Relaxed surfaces of SiBe4N4 (P-43m)

Miller indices refer to the conventional cell with roughly a = 4.1 Å. A slab's termination, or an adsorbate's site, needn't be the most stable one. Unless it was free, the lattice is the bulk crystal's, which may come from another functional.

A (221) slab (32 Be, 32 N and 8 Si atoms), relaxed in r2SCAN with the first 25 atoms held:
72
Lattice="5.6953 0 0 2.8476 8.5429 0 0 0 24.4591" pbc="T T F"
N 5.695 7.154 10.527
N 2.848 7.131 10.593
Be 2.848 3.797 10.887
Be 4.271 8.068 10.887
Be 7.119 8.068 10.887
N 4.236 4.722 11.214
N 7.154 4.722 11.214
Be 2.848 5.695 11.558
Si 5.695 5.695 11.558
N 2.848 2.408 11.869
N 5.695 2.385 11.936
Be 1.424 3.322 12.23
Be 4.271 3.322 12.23
Be 2.848 7.594 12.23
N 4.236 8.519 12.557
N 7.154 8.519 12.557
Si 2.848 0.949 12.901
Be 5.695 0.949 12.901
N 2.848 6.205 13.211
N 5.695 6.182 13.278
Be 5.695 2.848 13.572
Be 4.271 7.119 13.572
Be 7.119 7.119 13.572
N 1.388 3.773 13.899
N 4.307 3.773 13.899
Be 5.695 0.851 6.75
N 1.32 1.864 7.137
N 4.375 1.864 7.137
Si 2.848 2.261 7.725
Be 5.695 2.603 7.729
N 2.848 8.081 7.749
Be 1.408 0.315 8.114
Be 4.287 0.315 8.114
Be 5.695 4.97 8.101
N 5.695 8.209 8.051
N 4.32 5.664 8.476
N 7.071 5.664 8.476
Si 2.848 6.586 8.628
Be 5.695 6.746 8.789
N 2.848 3.27 9.218
N 5.695 3.369 9.161
Be 1.432 4.269 9.409
Be 4.264 4.269 9.409
Be 2.848 0.049 9.563
N 1.446 0.953 9.954
N 4.249 0.953 9.954
Be 2.848 1.885 10.25
Si 5.695 1.877 10.185
Si 2.848 4.744 14.111
Be 5.695 4.76 14.089
N 2.848 1.426 14.637
N 5.695 1.5 14.711
Be 1.519 2.327 14.938
Be 4.176 2.327 14.938
Be 5.695 6.734 14.888
N 4.332 7.573 15.296
N 7.059 7.573 15.296
Be 2.848 0.118 15.645
Si 2.848 8.495 15.568
N 2.848 5.293 15.822
N 5.695 5.362 16.097
Be 4.18 6.108 16.054
Be 7.21 6.108 16.054
Be 2.848 3.975 16.629
Si 5.695 3.721 16.655
N 1.516 3.033 16.836
N 4.179 3.033 16.836
Be 2.848 2.085 17.185
N 5.695 0.026 17.322
N 2.848 0.528 17.5
Be 1.398 0.29 17.754
Be 4.297 0.29 17.754

A (210) slab (48 Be, 48 N and 12 Si atoms), relaxed in r2SCAN:
108
Lattice="8.0543 0 0 0 9.005 0 0 0 24.526" pbc="T T F"
Be 7.963 5.516 6.333
N 6.433 5.535 6.451
N 1.319 5.204 6.808
Be 2.258 4.098 7.132
Be 6.451 4.156 7.053
N 3.088 0.477 7.2
N 7.084 0.516 7.214
Be 4.109 8.344 7.206
Be 0.051 8.397 7.252
Be 6.109 6.339 7.833
Be 1.828 6.251 7.931
Si 3.814 1.712 8.026
Si 7.8 1.741 8.06
N 3.14 3.241 8.08
N 7.048 3.232 8.162
N 0.959 7.636 8.225
N 5.026 7.582 8.177
Be 2.019 8.932 8.501
Be 6.03 8.931 8.514
Be 7.898 4.519 8.92
Be 3.811 4.48 8.984
N 1.055 1.4 9.085
N 5.071 1.371 9.103
N 2.995 5.882 9.065
N 7.036 5.9 9.147
Be 1.909 2.859 9.572
Be 5.937 2.874 9.55
Si 3.999 7.197 9.587
Si 8.008 7.223 9.643
N 2.965 8.621 9.972
N 6.982 8.639 9.994
N 0.925 4.064 10.052
N 4.941 4.068 10.062
Be 1.984 0.916 10.404
Be 6.006 0.931 10.418
Be 1.942 5.367 10.375
Be 5.974 5.371 10.369
Be 3.98 0.909 10.49
Be 8.002 0.924 10.501
N 2.941 2.238 10.878
N 6.966 2.242 10.887
N 5.018 6.756 10.948
N 1.006 6.757 10.965
Be 1.976 8.109 11.345
Be 5.979 8.116 11.349
Si 3.967 3.615 11.421
Si 7.992 3.617 11.409
N 0.987 0.481 11.732
N 5.008 0.484 11.743
N 2.935 4.981 11.847
N 6.967 4.978 11.85
Be 1.948 1.8 12.258
Be 5.975 1.802 12.268
Be 1.97 6.307 12.273
Be 3.982 6.309 12.254
Be 5.997 6.3 12.253
Be 8.009 6.298 12.272
N 2.94 7.629 12.676
N 6.962 7.626 12.679
N 0.981 3.118 12.783
N 5.014 3.121 12.794
Si 3.965 8.99 13.117
Si 7.994 8.992 13.105
Be 1.952 4.491 13.177
Be 6.003 4.498 13.181
N 2.939 1.36 13.639
N 6.968 1.364 13.648
N 0.991 5.851 13.578
N 5.033 5.85 13.561
Be 3.975 2.678 14.025
Be 8.007 2.693 14.036
Be 1.979 2.671 14.108
Be 6.011 2.686 14.122
Be 1.947 7.236 14.157
Be 5.969 7.24 14.151
N 2.955 3.968 14.532
N 0.914 8.539 14.464
N 4.953 8.543 14.474
N 6.992 3.986 14.554
Si 3.981 5.384 14.883
Si 8.026 5.41 14.939
Be 1.91 0.728 14.976
Be 5.937 0.743 14.954
N 1.044 2.231 15.423
N 5.082 2.202 15.441
N 3.008 6.707 15.379
N 7.022 6.725 15.461
Be 7.838 8.127 15.542
Be 3.871 8.088 15.606
Be 2.003 3.676 16.012
Be 6.047 3.675 16.025
N 0.999 5.025 16.349
N 4.986 4.971 16.301
N 3.021 0.37 16.364
N 7.167 0.361 16.446
Si 3.773 1.861 16.466
Si 7.841 1.89 16.5
Be 5.855 6.356 16.595
Be 2.082 6.268 16.693
N 3.057 3.086 17.312
N 7.115 3.125 17.326
Be 4.078 4.21 17.274
Be 0.082 4.263 17.32
Be 6.285 8.509 17.394
Be 2.424 8.451 17.473
N 5.346 7.403 17.718
N 2.406 7.072 18.075
Be 3.936 7.091 18.193

A (221) slab (32 Be, 32 N and 8 Si atoms), relaxed in r2SCAN with the first 27 atoms held:
72
Lattice="5.6953 0 0 2.8476 8.5429 0 0 0 24.1485" pbc="T T F"
N 4.236 4.722 10.233
N 7.154 4.722 10.233
Be 2.848 5.695 10.577
Si 5.695 5.695 10.577
N 2.848 2.408 10.887
N 5.695 2.385 10.954
Be 1.424 3.322 11.248
Be 4.271 3.322 11.248
Be 2.848 7.594 11.248
N 4.236 8.519 11.575
N 7.154 8.519 11.575
Si 2.848 0.949 11.919
Be 5.695 0.949 11.919
N 2.848 6.205 12.23
N 5.695 6.182 12.296
Be 5.695 2.848 12.59
Be 4.271 7.119 12.59
Be 7.119 7.119 12.59
N 1.388 3.773 12.917
N 4.307 3.773 12.917
Si 2.848 4.746 13.261
Be 5.695 4.746 13.261
N 2.848 1.436 13.639
N 5.695 1.459 13.572
Be 1.424 2.373 13.932
Be 4.271 2.373 13.932
Be 5.695 6.644 13.932
N 2.848 7.989 6.996
N 5.695 8.181 7.01
Be 1.383 0.165 7.172
Be 4.312 0.165 7.172
Be 5.695 4.729 7.189
N 4.345 5.633 7.529
N 7.045 5.633 7.529
Si 2.848 6.468 7.821
Be 5.695 6.66 7.784
N 5.695 3.339 8.129
N 2.848 3.357 8.389
Be 1.463 4.164 8.417
Be 4.232 4.164 8.417
Be 2.848 0.042 8.576
N 1.434 0.919 8.853
N 4.261 0.919 8.853
Si 5.695 1.926 9.101
Be 2.848 1.95 9.108
N 5.695 7.162 9.586
N 2.848 7.098 9.656
Be 4.249 8.024 9.847
Be 7.142 8.024 9.847
Be 2.848 3.834 9.889
N 4.315 7.583 14.321
N 7.076 7.583 14.321
Be 2.848 0.004 14.436
Si 5.695 0.019 14.53
N 5.695 5.309 14.984
N 2.848 5.263 15.162
Be 2.848 1.876 15.272
Be 4.262 6.156 15.314
Be 7.129 6.156 15.314
N 1.507 2.805 15.651
N 4.189 2.805 15.651
Be 2.848 3.755 15.712
Si 5.695 3.849 16.187
N 5.695 0.551 16.258
N 2.848 0.592 16.518
Be 1.339 1.38 16.472
Be 4.357 1.38 16.472
Be 2.848 5.824 16.868
Si 5.695 7.466 16.976
N 4.174 6.761 17.097
N 7.216 6.761 17.097
Be 2.848 7.764 17.078

A (100) slab (24 Be, 24 N and 6 Si atoms), relaxed in r2SCAN:
54
Lattice="4.0272 0 0 0 8.0543 0 0 0 25.8015" pbc="T T F"
Be 2.132 0.237 7.353
Be 1.895 3.945 7.353
Be 0 6.118 7.385
N 0.966 5.066 7.845
N 3.061 7.17 7.845
N 1.006 1.045 7.867
N 3.021 3.137 7.867
Be 2.013 2.091 8.711
Be 2.013 6.118 8.8
Si 0.066 0.152 8.949
Si 3.961 4.029 8.949
N 3.002 1.117 9.921
N 1.025 3.065 9.921
N 2.979 5.158 9.906
N 1.048 7.078 9.906
Be 2.014 2.091 10.833
Be 2.034 0.076 10.903
Be 0 2.091 10.914
Be 1.993 4.105 10.903
Be 0 6.118 10.898
Be 2.014 6.118 10.883
N 1.037 1.103 11.866
N 2.99 3.078 11.866
N 1.024 5.137 11.875
N 3.003 7.099 11.875
Si 0.008 0.077 12.901
Be 2.014 2.091 12.887
Si 4.02 4.104 12.901
Be 2.014 6.118 12.914
N 3.003 1.11 13.926
N 1.025 3.071 13.926
N 2.99 5.13 13.935
N 1.037 7.106 13.935
Be 2.034 0.078 14.899
Be 0 2.091 14.903
Be 2.014 2.091 14.919
Be 1.993 4.103 14.899
Be 0 6.118 14.888
Be 2.014 6.118 14.968
N 1.049 1.13 15.895
N 2.979 3.051 15.895
N 1.025 5.144 15.88
N 3.002 7.092 15.88
Si 0.066 0.002 16.853
Si 3.961 4.18 16.853
Be 2.014 2.091 17.002
Be 2.014 6.118 17.09
N 3.021 5.072 17.934
N 1.007 7.164 17.934
N 3.061 1.039 17.956
N 0.966 3.143 17.956
Be 0 2.091 18.416
Be 1.895 4.264 18.448
Be 2.132 7.972 18.448

A (211) slab (28 Be, 28 N and 7 Si atoms), relaxed in r2SCAN with the first 23 atoms held:
63
Lattice="5.6953 0 0 0 6.9752 0 0 0 25.2489" pbc="T T F"
Be 0 2.325 10.991
Si 2.848 2.325 10.991
N 0 4.054 11.031
N 2.848 4.112 10.991
Be 2.848 5.813 10.991
Be 1.424 4.65 11.813
Be 4.271 4.65 11.813
N 1.459 6.38 11.792
N 4.236 6.38 11.792
Si 0 0 12.635
Be 2.848 0 12.635
N 0 1.787 12.635
Be 0 3.488 12.635
N 2.848 1.729 12.675
N 1.388 4.054 13.436
N 4.307 4.054 13.436
Be 1.424 2.325 13.457
Be 4.271 2.325 13.457
Be 2.848 1.163 14.279
Be 0 4.65 14.279
Si 2.848 4.65 14.279
N 0 6.38 14.32
N 2.848 6.437 14.279
N 1.568 6.471 6.823
Be 1.317 5.065 7.255
Be 0.257 0.14 7.611
N 2.896 1.874 7.717
Be 3 3.44 7.711
N 0.01 1.647 7.846
Si 2.58 0.268 7.895
Be 1.352 2.36 8.406
N 1.464 4.071 8.426
Be 4.364 2.311 8.495
N 4.243 4.065 8.492
Si 5.632 4.641 9.346
Be 2.884 4.66 9.317
N 5.688 6.398 9.301
Be 5.692 1.15 9.355
N 2.858 6.41 9.395
Be 1.399 0.015 10.21
Be 4.277 0.018 10.179
N 1.395 1.736 10.172
N 4.307 1.726 10.187
Be 1.381 6.894 15.078
Be 4.315 6.895 15.073
N 1.482 1.64 15.204
N 4.214 1.64 15.203
N 2.848 4.075 15.759
Si 0 2.181 16.029
Be 2.847 2.476 15.989
N 0.001 3.882 16.143
Be 5.694 5.37 16.495
Be 1.73 4.191 16.883
Be 3.962 4.193 16.886
N 1.345 6.074 17.065
N 4.348 6.071 17.072
Be 5.694 0.045 17.644
N 5.693 1.65 17.731
Si 2.846 6.582 17.671
N 2.845 3.15 17.847
Be 1.74 1.963 18.285
Be 3.95 1.963 18.285
N 2.845 0.82 18.739

A (110) slab (32 Be, 32 N and 8 Si atoms), relaxed in r2SCAN:
72
Lattice="5.6953 0 0 0 8.0543 0 0 0 25.1812" pbc="T T F"
Be 1.428 7.227 6.358
Be 4.268 7.227 6.358
N 2.848 6.923 6.72
N 0 7.44 6.673
Be 2.848 5.533 7.454
Si 0 0.121 8.243
N 1.512 4.799 8.213
N 4.183 4.799 8.213
N 1.498 0.988 8.34
N 4.198 0.988 8.34
Be 2.848 1.785 8.285
Be 2.848 7.882 8.331
Si 0 4.147 8.595
Be 2.848 4.04 8.753
Be 1.513 6.042 9.634
Be 4.182 6.042 9.634
N 0 6.933 9.658
N 2.848 6.986 9.733
Be 1.442 1.925 9.752
Be 4.253 1.925 9.752
N 0 2.918 9.794
N 2.848 2.873 9.796
N 1.393 4.984 11.133
N 4.303 4.984 11.133
Be 0 5.973 11.058
Be 0 7.977 11.114
N 1.379 0.961 11.189
N 4.316 0.961 11.189
Be 0 1.93 11.205
Be 0 3.96 11.219
Si 2.848 3.952 11.239
Si 2.848 7.992 11.159
N 0 6.944 12.5
Be 1.432 1.944 12.624
Be 4.263 1.944 12.624
N 0 2.927 12.563
Be 1.415 5.971 12.557
Be 4.28 5.971 12.557
N 2.848 6.954 12.618
N 2.848 2.917 12.681
Si 0 7.979 13.942
N 1.455 0.956 14.048
N 4.24 0.956 14.048
Si 0 3.965 14.022
N 1.469 4.988 13.992
N 4.226 4.988 13.992
Be 2.848 5.957 13.976
Be 2.848 7.987 13.963
Be 2.848 1.945 14.123
Be 2.848 3.95 14.068
N 0 2.959 15.448
Be 1.406 5.952 15.429
Be 4.29 5.952 15.429
N 0 6.9 15.386
N 2.848 6.945 15.387
Be 1.334 2.015 15.547
Be 4.361 2.015 15.547
N 2.848 2.906 15.523
Be 0 0.013 16.428
Si 2.848 0.119 16.586
N 1.35 5.015 16.842
N 4.345 5.015 16.842
Be 0 3.855 16.85
Si 2.848 4.149 16.939
Be 0 5.812 16.896
N 1.335 0.772 16.968
N 4.36 0.772 16.968
Be 0 1.506 17.727
N 0 2.896 18.461
N 2.848 3.413 18.508
Be 1.42 3.199 18.823
Be 4.275 3.199 18.823
